Relaxed structures from a DFT study of these cases:
- an In dangling bond (backed by two As and one O) with added H near the interface of HfO2 on In-terminated InAs(001)
- an In dangling bond (backed by two As and one O) near the interface of HfO2 on In-terminated InAs(001)

They can include metastable forms and reference structures, such as a clean host or a free molecule. Learned potentials proposed many of the starting structures, and made any amorphous part.

A periodic cell (As40H3Hf42In48O95, charge +1), relaxed in r2SCAN:
228
Lattice="12.2171 0 0 0 12.2171 0 -0.5656 0.4822 28.2393" pbc="T T T"
O 0.845 0.747 0.038
In 12.021 2.769 0.224
In 5.891 3.252 0.178
In 8.629 6.9 0.392
In 9.302 11.918 0.431
In 2.873 0.154 0.664
In 2.761 6.526 0.754
As 10.672 7.973 1.607
As 1.206 4.634 1.703
As 7.356 4.922 1.667
As 10.369 1.63 1.848
As 7.361 10.792 1.755
As 4.57 1.685 1.921
As 4.531 8.036 1.863
As 1.344 10.706 1.98
In 2.896 3.25 3.235
In 8.858 3.358 3.204
In 11.913 6.234 3.196
In 9.001 9.29 3.211
In 12.048 0.14 3.304
In 5.967 0.081 3.398
In 5.896 6.338 3.351
In 2.894 9.287 3.491
As 1.36 1.716 4.8
As 7.402 1.796 4.809
As 10.448 4.737 4.816
As 4.343 4.791 4.837
As 1.267 7.693 4.831
As 7.501 7.817 4.843
As 10.489 10.819 4.82
As 4.424 10.854 4.97
In 9.285 0.531 6.055
In 12.073 3.261 6.327
In 2.84 0.197 6.381
In 5.864 3.281 6.389
In 2.796 6.247 6.405
In 8.965 6.266 6.378
In 5.9 9.23 6.391
In 12.033 9.289 6.367
H 8.222 11.41 7.34
As 4.334 1.743 7.911
As 10.587 1.734 7.936
As 7.397 4.793 7.908
As 4.353 7.751 7.924
As 10.5 7.774 7.91
As 1.372 10.8 7.876
As 1.283 4.765 7.969
As 7.267 10.597 8.224
In 8.969 3.275 9.362
In -0.175 12.265 9.403
In 5.787 0.22 9.483
In 2.812 3.241 9.482
In 5.862 6.269 9.492
In 12.001 6.315 9.52
In 2.869 9.288 9.475
In 9.048 9.145 9.619
As 7.46 1.718 10.828
As 1.259 1.654 10.917
As 4.287 4.815 11.029
As 10.406 4.796 10.981
As 10.648 10.7 11.015
As 4.396 10.796 11.005
As 7.384 7.723 11.101
As 1.325 7.833 11.073
In 8.921 12.238 12.217
In 5.981 3.304 12.341
In 11.914 3.183 12.401
In 2.803 12.348 12.409
In 5.957 9.352 12.649
In 8.911 6.236 12.661
In 2.778 6.322 12.675
In -0.016 9.352 12.813
As 4.496 1.658 13.68
As 10.205 1.681 13.737
As 1.239 4.568 14.033
As 7.743 10.768 13.98
As 7.325 4.671 14.165
As 10.575 7.639 14.189
As 4.279 7.954 14.191
As 1.497 11.069 14.274
In 6.013 12.343 15.123
In 11.788 0.431 15.334
In 3.1 3.157 15.252
In 8.518 2.708 15.519
In 11.524 5.526 15.526
In 5.589 6.105 15.503
In 9.451 9.354 15.825
In 3.228 9.729 15.961
O 10.067 4.129 16.135
O 3.906 4.916 16.063
O 11.066 10.787 16.05
O 5.147 10.809 16.225
O 6.69 1.693 16.443
O 2.733 1.698 16.619
O -0.142 2.008 16.784
H 8.134 9.329 16.937
O 9.434 1.683 17.19
O 1.563 9.252 17.316
O 10.862 8.365 17.557
O 11.785 5.371 17.692
O 5.612 6.343 17.651
O 8.426 6.546 17.654
Hf -0.255 10.131 17.748
Hf 10.707 3.222 17.836
O 4.128 9.054 17.817
Hf 1.454 1.696 18.028
Hf 3.861 5.301 18.074
Hf 5.681 10.368 18.181
Hf 5.837 1.823 18.275
O 4.693 3.369 18.294
O 0.781 11.944 18.282
O 2.273 3.922 18.55
Hf 10.23 6.716 18.506
O 7.528 11.4 18.532
O 4.905 12.292 18.489
O 10.115 10.894 18.62
O 2.288 6.545 18.699
Hf 9.078 0.495 18.81
Hf 7.071 6.81 19.002
O 6.9 8.886 19.019
Hf 2.577 8.678 19.09
O 0.107 3.089 19.205
O 9.746 4.602 19.154
O 7.554 2.037 19.266
Hf 0.763 5.165 19.444
O 10.026 2.129 19.648
O 2.592 1.292 19.683
O 0.458 9.619 19.681
Hf 8.634 9.962 19.73
O 2.892 10.6 19.749
O 9.022 7.782 19.863
O 4.358 5.121 20.049
O 11.754 6.874 19.969
O 7.229 5.077 20.078
Hf 3.466 3.228 20.232
O 4.335 7.914 20.181
O 5.328 10.464 20.241
Hf 8.464 3.508 20.325
O 5.045 1.908 20.417
Hf 1.22 11.505 20.411
Hf 4.232 12.136 20.455
O 11.723 12.528 20.567
O 8.989 11.854 20.754
O 2.137 4.917 20.991
Hf 11.536 2.379 21.106
O 1.837 7.864 21.117
O 10.221 9.54 21.242
Hf -0.061 8.419 21.274
O -0.295 4.547 21.384
Hf 3.46 6.515 21.416
O 6.876 7.307 21.471
Hf 5.613 8.91 21.489
O 7.671 9.769 21.695
O 1.231 2.531 21.821
O 2.646 12.172 21.831
O 5.803 12.36 21.891
O 9.723 3.238 21.993
O 6.974 3.294 22.027
O 8.878 5.856 22.04
Hf 8.874 7.96 22.013
Hf 10.568 11.517 22.085
O 0.401 10.463 22.169
O 3.728 2.928 22.274
Hf 6.9 5.313 22.33
O 4.996 5.617 22.515
Hf 5.508 1.976 22.587
O 10.854 7.448 22.649
O 11.194 1.169 22.712
Hf 10.563 5.106 22.805
O 4.224 8.068 22.771
Hf 1.416 4.473 22.885
Hf 7.154 11.419 23.137
Hf 2.32 1.463 23.216
O 5.585 10.118 23.221
O 2.732 5.886 23.321
O 9.036 12.268 23.417
O 0.088 5.651 23.829
Hf 9.834 1.961 23.969
O 8.603 8.067 23.974
O 10.841 10.63 24.043
O 4.082 1.067 24.094
O 6.696 1.073 24.075
O 11.106 3.522 24.122
O 1.89 3.167 24.322
O 6.858 5.36 24.346
O 1.026 0.437 24.356
Hf 4.53 6.151 24.432
Hf 0.727 10.601 24.366
Hf 4.265 9.265 24.543
O 9.831 5.747 24.677
O 0.386 8.596 24.69
O 2.746 10.59 24.71
Hf 10.592 7.84 24.804
O 8.387 3.043 24.877
O 7.756 10.546 24.946
O 5.761 7.827 25.058
O 3.195 7.661 25.255
O 4.143 4.548 25.434
O 10.63 0.966 25.523
Hf 9.605 11.217 25.641
Hf 11.591 4.824 25.709
Hf 7.473 8.601 25.707
Hf 7.002 1.838 25.93
Hf 8.257 4.889 25.874
O 9.711 9.149 26.042
O 5.061 10.452 26.034
Hf 3.923 12.259 25.982
Hf 1.355 7.385 26.092
O 1.38 5.354 26.179
O 11.531 6.833 26.25
Hf 0.326 1.012 26.287
Hf 2.534 3.678 26.29
O 0.218 11.119 26.316
O 2.425 1.438 26.533
O 8.212 0.502 26.633
O 0.276 3.137 26.561
O 8.105 6.776 26.601
O 5.276 1.286 26.685
O 6.911 3.655 26.958
O 10.038 4.346 26.963
H 2.909 6.726 27.407
O 1.019 8.461 27.74
O 6.929 8.919 27.654
O 10.082 11.193 27.663
O 3.516 11.487 27.843
O 3.36 4.069 27.998
In -0.409 10.021 28.149
In 5.171 10.103 28.193

A periodic cell (As40H3Hf42In48O95, charge +1), relaxed in r2SCAN:
228
Lattice="12.2171 0 0 0 12.2171 0 -0.5656 0.4822 28.2393" pbc="T T T"
O 0.861 0.739 0.034
In 12.026 2.761 0.224
In 5.896 3.256 0.188
In 8.622 6.883 0.397
In 9.294 11.89 0.433
In 2.867 0.13 0.689
In 2.769 6.516 0.744
As 10.673 7.965 1.591
As 1.216 4.622 1.691
As 7.375 4.891 1.693
As 10.369 1.607 1.828
As 4.554 8.021 1.832
As 7.361 10.781 1.776
As 4.574 1.674 1.916
As 1.324 10.7 2.008
In 2.903 3.24 3.229
In 8.85 3.27 3.232
In 11.913 6.221 3.167
In 9.034 9.284 3.223
In 12.013 0.142 3.335
In 5.902 6.33 3.345
In 5.983 0.105 3.42
In 2.938 9.287 3.457
As 1.365 1.709 4.794
As 10.461 4.694 4.771
As 4.353 4.779 4.831
As 1.324 7.663 4.768
As 7.49 7.83 4.837
As 10.449 10.849 4.847
As 7.459 1.713 4.886
As 4.438 10.847 4.967
In -0.1 9.337 6.212
In 5.874 3.237 6.35
In 12.046 3.217 6.316
In 8.911 6.179 6.28
In 2.848 0.191 6.369
In 8.992 0.179 6.404
In 2.811 6.236 6.396
In 5.953 9.285 6.431
As 10.718 7.58 7.658
As 4.326 1.748 7.903
As 10.535 1.704 7.883
As 7.391 4.767 7.898
As 4.358 7.781 7.898
As 1.359 10.805 7.863
As 1.27 4.756 7.952
As 7.439 10.875 7.962
H 9.757 8.546 8.35
In 8.984 3.252 9.347
In 5.824 0.202 9.405
In 5.841 6.269 9.439
In 12.026 12.323 9.353
In 2.811 3.247 9.466
In 2.876 9.311 9.454
In -0.17 6.286 9.58
In 8.678 9.567 9.872
As 7.446 1.724 10.812
As 1.26 1.661 10.909
As 4.288 4.827 11.015
As 10.387 4.802 10.979
As 10.683 10.742 11.022
As 4.414 10.818 10.974
As 7.324 7.72 11.112
As 1.338 7.865 11.077
In 8.927 12.293 12.235
In 5.98 3.311 12.326
In 11.92 3.196 12.389
In 2.82 12.361 12.387
In 2.783 6.33 12.667
In 8.923 6.267 12.66
In 5.91 9.373 12.672
In -0.012 9.349 12.84
As 4.499 1.67 13.677
As 10.215 1.713 13.753
As 1.242 4.577 14.025
As 7.744 10.775 13.966
As 7.324 4.69 14.146
As 10.575 7.65 14.201
As 4.26 7.956 14.206
As 1.508 11.088 14.262
In 6.017 12.352 15.119
In 11.797 0.44 15.335
In 3.102 3.164 15.251
In 8.509 2.73 15.524
In 11.53 5.527 15.526
In 5.592 6.111 15.505
In 9.453 9.365 15.841
In 3.224 9.745 15.966
O 11.072 10.794 16.043
O 10.062 4.142 16.136
O 3.909 4.923 16.06
O 5.149 10.818 16.219
O 6.69 1.706 16.438
O 2.729 1.704 16.613
O -0.141 2.019 16.78
H 8.114 9.337 16.923
O 9.433 1.693 17.186
O 1.562 9.259 17.312
O 10.857 8.374 17.548
O 5.612 6.35 17.649
O 11.786 5.377 17.687
O 8.425 6.553 17.65
Hf -0.252 10.141 17.748
Hf 10.707 3.23 17.836
O 4.128 9.064 17.814
Hf 1.455 1.705 18.027
Hf 3.86 5.306 18.073
Hf 5.683 10.375 18.178
Hf 5.838 1.83 18.276
O 4.692 3.374 18.289
O 0.78 11.951 18.275
O 2.274 3.927 18.546
Hf 10.229 6.723 18.501
O 7.529 11.408 18.527
O 4.905 12.299 18.485
O 10.112 10.897 18.61
O 2.288 6.551 18.695
Hf 9.079 0.502 18.807
Hf 7.072 6.816 19.002
O 6.902 8.893 19.015
Hf 2.578 8.683 19.089
O 0.108 3.096 19.202
O 9.746 4.61 19.15
O 7.556 2.043 19.263
Hf 0.763 5.171 19.443
O 10.027 2.136 19.644
O 2.594 1.298 19.678
O 0.458 9.624 19.676
Hf 8.634 9.969 19.73
O 2.892 10.607 19.744
O 9.022 7.787 19.858
O 4.359 5.126 20.045
O 11.755 6.881 19.962
O 7.228 5.081 20.072
Hf 3.467 3.232 20.231
O 4.335 7.92 20.177
O 5.329 10.469 20.237
Hf 8.465 3.514 20.324
O 5.047 1.912 20.412
Hf 1.22 11.51 20.413
Hf 4.234 12.141 20.453
O 11.725 12.533 20.561
O 8.994 11.859 20.747
O 2.138 4.922 20.987
Hf 11.537 2.384 21.104
O 1.838 7.869 21.112
O 10.222 9.544 21.237
Hf -0.061 8.424 21.271
O -0.294 4.552 21.38
Hf 3.461 6.521 21.414
O 6.877 7.311 21.464
Hf 5.614 8.916 21.487
O 7.672 9.774 21.692
O 1.233 2.535 21.816
O 2.647 12.177 21.827
O 5.804 12.364 21.889
O 9.725 3.241 21.989
O 6.975 3.298 22.024
O 8.878 5.858 22.032
Hf 8.874 7.962 22.01
Hf 10.569 11.52 22.084
O 0.403 10.466 22.164
O 3.73 2.932 22.271
Hf 6.901 5.316 22.329
O 4.996 5.621 22.511
Hf 5.509 1.978 22.588
O 10.855 7.45 22.642
O 11.195 1.172 22.707
Hf 10.562 5.107 22.802
O 4.226 8.072 22.766
Hf 1.416 4.479 22.882
Hf 7.153 11.422 23.143
Hf 2.32 1.467 23.216
O 5.585 10.122 23.217
O 2.731 5.891 23.317
O 9.036 12.271 23.41
O 0.087 5.654 23.826
Hf 9.839 1.96 23.972
O 8.603 8.064 23.969
O 10.843 10.633 24.039
O 4.084 1.07 24.088
O 6.696 1.073 24.076
O 11.108 3.522 24.117
O 1.024 0.436 24.348
O 1.889 3.171 24.317
O 6.859 5.36 24.342
Hf 4.531 6.153 24.428
Hf 0.73 10.601 24.366
Hf 4.269 9.268 24.543
O 9.831 5.746 24.672
O 0.387 8.595 24.683
O 2.749 10.592 24.707
Hf 10.595 7.837 24.799
O 8.388 3.038 24.874
O 7.759 10.544 24.944
O 5.764 7.828 25.055
O 3.197 7.663 25.248
O 4.143 4.547 25.424
O 10.634 0.963 25.522
Hf 9.61 11.214 25.642
Hf 11.592 4.822 25.706
Hf 7.479 8.597 25.709
Hf 7.006 1.835 25.934
Hf 8.259 4.885 25.874
O 9.71 9.144 26.034
O 5.063 10.454 26.034
Hf 3.922 12.262 25.983
Hf 1.357 7.382 26.087
O 1.38 5.351 26.174
O 11.533 6.832 26.246
Hf 0.335 1.012 26.284
Hf 2.539 3.677 26.288
O 0.226 11.117 26.314
O 2.429 1.444 26.513
O 8.215 0.494 26.632
O 0.275 3.134 26.558
O 8.102 6.769 26.602
O 5.28 1.281 26.683
O 6.914 3.652 26.957
O 10.037 4.345 26.958
H 2.909 6.724 27.392
O 1.025 8.457 27.735
O 6.936 8.914 27.653
O 10.088 11.183 27.658
O 3.513 11.488 27.842
O 3.369 4.074 27.991
In -0.395 10.023 28.153
In 5.185 10.111 28.191

A periodic cell (As40H3Hf42In48O95, net moment 1 μB), relaxed in r2SCAN:
228
Lattice="12.2171 0 0 0 12.2171 0 -0.5656 0.4822 28.2393" pbc="T T T"
O 0.873 0.729 0.04
In 12.03 2.762 0.242
In 5.884 3.233 0.198
In 8.601 6.867 0.395
In 9.298 11.922 0.437
In 2.838 0.091 0.748
In 2.752 6.523 0.753
As 10.668 7.941 1.574
As 1.207 4.629 1.712
As 7.347 4.89 1.691
As 7.344 10.81 1.754
As 10.359 1.632 1.853
As 4.551 1.662 1.929
As 4.533 8.024 1.85
As 1.282 10.66 2.05
In 11.905 6.227 3.205
In 8.964 9.228 3.156
In 2.885 3.232 3.256
In 8.852 3.324 3.251
In 5.974 0.107 3.44
In 11.958 0.108 3.402
In 5.868 6.306 3.359
In 2.921 9.273 3.5
As 1.352 1.7 4.817
As 10.448 4.736 4.825
As 1.314 7.653 4.824
As 7.461 7.789 4.825
As 7.445 1.754 4.873
As 4.338 4.764 4.855
As 4.432 10.849 4.979
As 10.205 10.575 5.115
H 9.314 9.671 6.033
In 12.058 3.24 6.334
In 2.863 0.209 6.391
In 5.881 3.256 6.381
In 2.833 6.238 6.434
In 8.963 6.28 6.376
In -0.089 9.226 6.403
In 5.99 9.314 6.434
In 8.927 0.272 6.468
As 4.355 1.74 7.933
As 10.564 1.719 7.912
As 7.409 4.784 7.909
As 4.399 7.787 7.909
As 10.519 7.76 7.926
As 1.395 10.819 7.898
As 1.283 4.76 7.971
As 7.472 10.861 7.996
In 8.996 3.266 9.364
In -0.186 12.3 9.398
In 5.851 12.374 9.424
In 2.826 3.247 9.479
In 5.886 6.288 9.479
In 12.001 6.302 9.533
In 2.901 9.295 9.473
In 9.014 9.268 9.488
As 7.452 1.721 10.813
As 1.272 1.665 10.921
As 4.304 4.832 11.02
As 10.409 4.794 10.999
As 7.42 7.784 11.039
As 10.649 10.705 10.991
As 4.421 10.81 11
As 1.339 7.838 11.062
In 8.939 12.261 12.189
In 5.993 3.312 12.325
In 11.926 3.188 12.406
In 2.823 12.357 12.395
In 8.916 6.284 12.625
In 5.971 9.35 12.621
In 2.793 6.334 12.663
In -0.014 9.361 12.782
As 4.501 1.677 13.678
As 10.213 1.686 13.739
As 1.242 4.589 14.034
As 7.742 10.796 13.957
As 7.336 4.698 14.143
As 10.575 7.663 14.183
As 4.295 7.963 14.185
As 1.507 11.073 14.257
In 6.012 12.357 15.118
In 3.095 3.166 15.245
In 11.807 0.435 15.32
In 8.518 2.727 15.503
In 11.518 5.546 15.518
In 5.594 6.108 15.498
In 9.419 9.415 15.759
In 3.229 9.735 15.948
O 11.063 10.801 16.044
O 10.067 4.142 16.131
O 3.911 4.92 16.063
O 5.153 10.819 16.222
O 6.686 1.707 16.443
O 2.727 1.709 16.616
O -0.148 2.013 16.783
H 8.173 9.326 16.948
O 9.422 1.699 17.187
O 1.56 9.261 17.309
O 10.876 8.366 17.565
O 11.78 5.379 17.69
O 5.608 6.351 17.651
O 8.422 6.547 17.654
Hf -0.267 10.126 17.737
Hf 10.703 3.23 17.829
O 4.122 9.065 17.812
Hf 1.448 1.7 18.025
Hf 3.857 5.308 18.07
Hf 5.675 10.376 18.177
Hf 5.833 1.829 18.272
O 4.689 3.376 18.296
O 0.779 11.95 18.282
O 2.269 3.931 18.546
Hf 10.228 6.727 18.499
O 7.523 11.408 18.525
O 4.898 12.3 18.488
O 10.111 10.903 18.614
O 2.283 6.553 18.695
Hf 9.073 0.504 18.802
Hf 7.068 6.816 19
O 6.896 8.894 19.01
Hf 2.569 8.687 19.082
O 0.102 3.096 19.203
O 9.741 4.604 19.151
O 7.548 2.04 19.266
Hf 0.756 5.17 19.439
O 10.021 2.133 19.645
O 2.589 1.303 19.679
O 0.453 9.624 19.675
Hf 8.63 9.969 19.722
O 2.888 10.606 19.747
O 9.016 7.789 19.859
O 4.352 5.13 20.046
O 11.748 6.877 19.969
O 7.222 5.081 20.073
Hf 3.461 3.235 20.229
O 4.328 7.924 20.178
O 5.323 10.471 20.239
Hf 8.459 3.513 20.321
O 5.039 1.913 20.417
Hf 1.211 11.509 20.404
Hf 4.225 12.142 20.454
O 11.718 12.534 20.566
O 8.985 11.86 20.746
O 2.13 4.922 20.986
Hf 11.528 2.386 21.103
O 1.83 7.872 21.113
O 10.213 9.546 21.235
Hf -0.068 8.426 21.269
O -0.302 4.552 21.382
Hf 3.451 6.523 21.41
O 6.868 7.314 21.463
Hf 5.605 8.917 21.488
O 7.663 9.776 21.691
O 1.222 2.535 21.818
O 2.636 12.18 21.825
O 5.796 12.363 21.89
O 9.715 3.246 21.988
O 6.964 3.299 22.025
O 8.868 5.863 22.034
Hf 8.865 7.967 22.009
Hf 10.559 11.522 22.082
O 0.392 10.465 22.164
O 3.72 2.935 22.272
Hf 6.891 5.317 22.325
O 4.987 5.625 22.507
Hf 5.498 1.979 22.587
O 10.845 7.454 22.644
O 11.18 1.176 22.706
Hf 10.552 5.11 22.802
O 4.216 8.075 22.768
Hf 1.407 4.481 22.88
Hf 7.145 11.423 23.143
Hf 2.309 1.467 23.219
O 5.577 10.122 23.222
O 2.722 5.895 23.314
O 9.026 12.273 23.41
O 0.077 5.655 23.826
Hf 9.831 1.959 23.977
O 8.593 8.071 23.969
O 10.83 10.633 24.039
O 4.075 1.069 24.086
O 6.685 1.073 24.076
O 11.095 3.525 24.119
O 1.007 0.434 24.342
O 1.874 3.175 24.313
O 6.844 5.363 24.338
Hf 4.523 6.156 24.425
Hf 0.716 10.601 24.365
Hf 4.257 9.271 24.546
O 9.819 5.75 24.668
O 0.376 8.594 24.684
O 2.735 10.593 24.705
Hf 10.583 7.84 24.8
O 8.374 3.04 24.868
O 7.749 10.549 24.949
O 5.754 7.832 25.055
O 3.187 7.665 25.251
O 4.129 4.549 25.416
O 10.63 0.964 25.524
Hf 9.602 11.218 25.648
Hf 11.576 4.822 25.709
Hf 7.467 8.601 25.714
Hf 6.994 1.836 25.932
Hf 8.247 4.884 25.873
O 9.701 9.148 26.037
O 5.044 10.454 26.042
Hf 3.905 12.269 25.99
Hf 1.346 7.38 26.088
O 1.365 5.349 26.177
O 11.52 6.832 26.245
Hf 0.335 1.012 26.291
Hf 2.529 3.677 26.285
O 0.211 11.116 26.313
O 2.417 1.455 26.48
O 8.21 0.504 26.63
O 0.257 3.132 26.565
O 8.089 6.771 26.594
O 5.27 1.28 26.688
O 10.016 4.352 26.948
O 6.899 3.652 26.953
H 2.892 6.72 27.401
O 1.012 8.458 27.731
O 6.919 8.909 27.656
O 10.077 11.192 27.664
O 3.48 11.493 27.843
O 3.364 4.067 27.985
In -0.409 10.022 28.159
In 5.164 10.111 28.2

A periodic cell (As40H3Hf42In48O95, net moment 1 μB), relaxed in r2SCAN:
228
Lattice="12.2171 0 0 0 12.2171 0 -0.5656 0.4822 28.2393" pbc="T T T"
O 0.861 0.747 0.041
In 12.025 2.768 0.238
In 5.892 3.248 0.2
In 8.621 6.891 0.407
In 9.286 11.909 0.447
In 2.867 0.133 0.704
In 2.751 6.531 0.76
As 10.662 7.974 1.615
As 1.202 4.635 1.71
As 7.374 4.89 1.68
As 10.361 1.628 1.845
As 7.355 10.788 1.785
As 4.563 1.681 1.933
As 4.525 8.036 1.862
As 1.325 10.697 1.998
In 11.904 6.234 3.206
In 12.022 0.138 3.322
In 2.889 3.249 3.251
In 8.853 3.314 3.263
In 5.898 6.318 3.331
In 9.019 9.296 3.261
In 5.974 0.105 3.434
In 2.885 9.282 3.503
As 1.34 1.719 4.796
As 10.434 4.749 4.827
As 4.335 4.803 4.833
As 1.257 7.692 4.84
As 7.465 7.8 4.827
As 10.471 10.874 4.839
As 7.426 1.759 4.879
As 4.396 10.872 4.971
In 9.025 0.272 6.347
In 12.031 3.236 6.328
In 11.994 9.302 6.347
In 2.814 0.214 6.393
In 5.847 3.27 6.373
In 2.79 6.249 6.413
In 8.943 6.282 6.391
In 5.878 9.252 6.39
H 8.702 9.674 6.854
As 7.768 10.566 7.736
As 10.55 1.713 7.913
As 4.322 1.75 7.912
As 7.394 4.773 7.909
As 4.349 7.765 7.93
As 10.52 7.753 7.926
As 1.351 10.798 7.878
As 1.281 4.74 7.957
In 5.863 12.347 9.329
In 8.983 3.257 9.373
In -0.186 12.299 9.39
In 2.819 3.246 9.481
In 5.876 6.276 9.474
In 12.023 6.292 9.507
In 2.861 9.301 9.482
In 9.083 9.167 9.625
As 7.436 1.689 10.787
As 1.269 1.659 10.921
As 4.299 4.823 11.024
As 10.412 4.801 10.983
As 10.67 10.72 11.031
As 4.43 10.805 10.971
As 7.39 7.747 11.084
As 1.324 7.828 11.072
In 8.923 12.263 12.197
In 5.996 3.294 12.314
In 11.917 3.187 12.399
In 2.829 12.345 12.382
In 8.915 6.252 12.647
In 5.945 9.353 12.632
In 2.789 6.328 12.666
In -0.005 9.354 12.811
As 4.498 1.669 13.674
As 10.207 1.687 13.741
As 1.238 4.581 14.032
As 7.732 10.789 13.959
As 7.324 4.679 14.151
As 10.57 7.655 14.191
As 4.283 7.957 14.196
As 1.516 11.076 14.265
In 6.007 12.355 15.122
In 3.097 3.164 15.244
In 11.804 0.434 15.322
In 8.518 2.723 15.51
In 11.521 5.541 15.524
In 5.597 6.109 15.505
In 9.416 9.412 15.765
In 3.229 9.735 15.956
O 11.061 10.796 16.046
O 10.068 4.139 16.137
O 3.912 4.916 16.068
O 5.153 10.816 16.229
O 6.685 1.7 16.448
O 2.731 1.709 16.62
O -0.146 2.012 16.787
H 8.168 9.326 16.953
O 9.424 1.697 17.192
O 1.561 9.258 17.316
O 10.877 8.365 17.572
O 11.783 5.377 17.695
O 5.609 6.349 17.66
O 8.423 6.546 17.661
Hf -0.266 10.125 17.741
Hf 10.705 3.229 17.834
O 4.125 9.062 17.818
Hf 1.451 1.7 18.027
Hf 3.86 5.304 18.075
Hf 5.678 10.374 18.183
Hf 5.835 1.827 18.277
O 4.691 3.373 18.302
O 0.782 11.949 18.285
Hf 10.23 6.725 18.506
O 7.526 11.406 18.532
O 4.901 12.297 18.494
O 2.271 3.928 18.552
O 10.114 10.902 18.619
O 2.286 6.551 18.7
Hf 9.075 0.502 18.807
Hf 7.069 6.814 19.007
O 6.898 8.892 19.019
Hf 2.572 8.684 19.087
O 0.104 3.095 19.207
O 9.743 4.603 19.157
O 7.549 2.039 19.271
Hf 0.759 5.169 19.444
O 2.59 1.298 19.683
O 10.023 2.131 19.65
O 0.455 9.624 19.68
Hf 8.634 9.968 19.728
O 2.891 10.603 19.753
O 9.02 7.788 19.866
O 11.751 6.876 19.975
O 4.355 5.126 20.052
O 7.226 5.08 20.081
Hf 3.462 3.233 20.234
O 4.333 7.921 20.184
O 5.327 10.469 20.245
Hf 8.461 3.511 20.326
O 5.041 1.911 20.423
Hf 1.215 11.51 20.406
Hf 4.229 12.14 20.459
O 11.72 12.533 20.57
O 8.989 11.858 20.751
O 2.133 4.923 20.992
Hf 11.532 2.386 21.107
O 1.834 7.871 21.118
O 10.218 9.546 21.242
Hf -0.064 8.426 21.274
O -0.298 4.55 21.387
Hf 3.456 6.521 21.416
O 6.874 7.313 21.471
Hf 5.61 8.916 21.493
O 7.668 9.776 21.697
O 1.228 2.535 21.82
O 2.64 12.178 21.83
O 5.8 12.363 21.896
O 9.719 3.244 21.993
O 6.968 3.298 22.032
O 8.874 5.863 22.041
Hf 8.87 7.967 22.015
Hf 10.564 11.523 22.086
O 0.396 10.466 22.169
O 3.724 2.936 22.277
Hf 6.897 5.316 22.333
O 4.993 5.624 22.514
Hf 5.501 1.979 22.592
O 11.189 1.176 22.712
O 10.85 7.455 22.65
Hf 10.558 5.111 22.807
O 4.221 8.073 22.774
Hf 1.413 4.479 22.885
Hf 7.151 11.423 23.147
Hf 2.313 1.466 23.22
O 5.582 10.122 23.227
O 2.727 5.893 23.32
O 9.03 12.276 23.412
O 0.083 5.655 23.83
Hf 9.832 1.963 23.976
O 8.598 8.072 23.976
O 10.834 10.636 24.044
O 4.079 1.07 24.09
O 6.691 1.075 24.08
O 11.101 3.526 24.122
O 1.881 3.172 24.32
O 6.852 5.365 24.346
O 1.017 0.437 24.353
Hf 4.527 6.156 24.431
Hf 0.72 10.603 24.371
Hf 4.263 9.271 24.551
O 9.826 5.751 24.676
O 0.381 8.597 24.69
O 2.74 10.593 24.713
Hf 10.588 7.842 24.806
O 8.383 3.045 24.875
O 7.756 10.55 24.952
O 5.759 7.831 25.062
O 3.192 7.665 25.257
O 4.135 4.549 25.422
O 10.629 0.968 25.526
Hf 11.584 4.824 25.712
Hf 7.471 8.603 25.719
Hf 9.606 11.221 25.654
Hf 7.001 1.84 25.936
Hf 8.253 4.89 25.881
O 9.708 9.15 26.044
O 5.056 10.454 26.043
Hf 3.917 12.264 25.989
Hf 1.351 7.383 26.095
O 1.374 5.352 26.179
Hf 0.331 1.014 26.294
Hf 2.533 3.678 26.29
O 11.527 6.833 26.251
O 0.207 11.12 26.317
O 2.422 1.447 26.51
O 8.211 0.504 26.638
O 0.266 3.137 26.565
O 8.1 6.777 26.605
O 5.275 1.286 26.685
O 6.907 3.656 26.956
O 10.028 4.352 26.959
H 2.894 6.724 27.409
O 1.012 8.463 27.736
O 6.926 8.917 27.66
O 10.075 11.194 27.669
O 3.509 11.497 27.845
O 3.369 4.071 27.989
In -0.418 10.018 28.165
In 5.172 10.112 28.21
